Relaxed surfaces of Cu2Au (Cmmm)

Miller indices refer to the conventional cell with roughly a = 3.8 Å, b = 11.6 Å, c = 3.7 Å. A slab's termination, or an adsorbate's site, needn't be the most stable one. Unless it was free, the lattice is the bulk crystal's, which may come from another functional.

A (010) slab (6 Au and 12 Cu atoms), relaxed in r2SCAN:
18
Lattice="3.6896 0 0 0 3.8265 0 0 0 29.4457" pbc="T T F"
Au 0 1.913 7.102
Cu 1.845 0 7.23
Cu 1.845 1.913 8.943
Cu 0 0 8.958
Cu 1.845 0 10.798
Au 0 1.913 10.808
Au 0 0 12.874
Cu 1.845 1.913 12.863
Cu 1.845 0 14.723
Cu 0 1.913 14.723
Au 0 0 16.572
Cu 1.845 1.913 16.582
Cu 1.845 0 18.648
Au 0 1.913 18.637
Cu 0 0 20.487
Cu 1.845 1.913 20.503
Cu 1.845 0 22.216
Au 0 1.913 22.343

A (131) slab (10 Au and 20 Cu atoms), relaxed in r2SCAN:
30
Lattice="5.3155 0 0 1.1837 7.0044 0 0 0 23.0402" pbc="T T F"
Au 2.729 1.694 7.139
Au 5.314 6.242 7.082
Cu 5.402 1.715 7.231
Cu 1.342 3.95 7.236
Cu 4.106 3.931 7.218
Cu 2.671 6.326 7.21
Cu 1.477 2.456 9.33
Cu 4.125 2.462 9.339
Au 2.754 4.741 9.313
Cu 5.408 4.758 9.307
Au 0.182 0.188 9.396
Cu 2.847 0.193 9.372
Cu 1.571 0.962 11.52
Cu 4.229 0.962 11.52
Cu 2.849 3.234 11.47
Au 5.508 3.236 11.475
Cu 1.476 5.694 11.57
Au 4.133 5.691 11.566
Au 2.959 1.735 13.644
Cu 0.295 1.73 13.668
Au 1.571 4.187 13.728
Cu 4.232 4.169 13.734
Cu 2.849 6.471 13.71
Cu 5.515 6.466 13.701
Cu 3.055 0.208 15.809
Cu 1.654 2.601 15.83
Cu 2.983 4.978 15.804
Cu 5.535 4.997 15.822
Au 0.413 0.23 15.901
Au 4.327 2.686 15.958

A (151) slab (12 Au and 24 Cu atoms), relaxed in r2SCAN:
36
Lattice="5.3155 0 0 -1.5708 8.7909 0 0 0 23.9799" pbc="T T F"
Au 1.364 5.408 7.19
Cu 4.024 5.495 7.3
Cu -0.024 7.568 7.736
Cu 2.703 7.555 7.712
Au 0.198 0.969 8.122
Cu 2.864 0.973 8.282
Au 4.083 3.279 8.702
Cu 1.45 3.28 8.808
Cu 0.079 5.464 9.411
Cu 2.732 5.482 9.415
Cu -1.298 7.753 9.929
Au 1.356 7.727 9.961
Au 1.545 1.329 10.614
Cu 4.211 1.34 10.581
Cu 0.174 3.526 11.107
Cu 2.866 3.519 11.083
Cu 1.468 5.727 11.641
Au 4.116 5.735 11.649
Cu 0.103 8.135 12.339
Au 2.77 8.127 12.331
Cu 2.967 1.545 12.873
Cu 0.276 1.552 12.897
Au 1.597 3.743 13.366
Cu 4.246 3.732 13.399
Au 0.215 6.135 14.018
Cu 2.868 6.109 14.051
Cu -1.161 8.38 14.564
Cu 1.492 8.398 14.568
Cu 1.692 1.791 15.172
Au 4.374 1.792 15.278
Cu 0.278 4.098 15.698
Au 2.944 4.102 15.858
Cu 1.595 6.294 16.244
Cu 4.184 6.307 16.268
Cu 2.862 8.367 16.68
Au 0.207 8.454 16.79

A (111) slab (10 Au and 20 Cu atoms), relaxed in r2SCAN with the first 10 atoms held:
30
Lattice="5.3155 0 0 -1.3773 5.9121 0 0 0 26.2825" pbc="T T F"
Au 1.571 0.309 11.407
Cu 4.229 0.313 11.408
Cu 1.571 4.122 12.286
Cu 4.229 4.122 12.286
Cu 0.29 2.02 13.164
Au 2.948 2.023 13.165
Cu 0.29 5.629 13.996
Au 2.948 5.625 13.995
Cu 1.668 3.526 14.874
Cu 4.325 3.526 14.874
Cu -1.152 5.22 7.352
Cu 1.295 5.235 7.384
Au 2.71 3.167 7.93
Cu 0.082 3.185 8.026
Au 4.13 0.943 8.738
Cu 1.456 0.989 8.768
Cu 4.127 4.717 9.747
Cu 1.518 4.705 9.759
Au 0.185 2.6 10.597
Cu 2.85 2.589 10.566
Au 0.373 1.44 15.756
Cu 3.04 1.446 15.788
Au 0.385 5.028 16.542
Cu 3.034 5.023 16.561
Cu 1.734 2.904 17.51
Cu 4.438 2.896 17.548
Cu 0.44 0.752 18.308
Au 3.092 0.882 18.434
Cu 0.439 4.532 19.05
Au 3.123 4.478 19.1
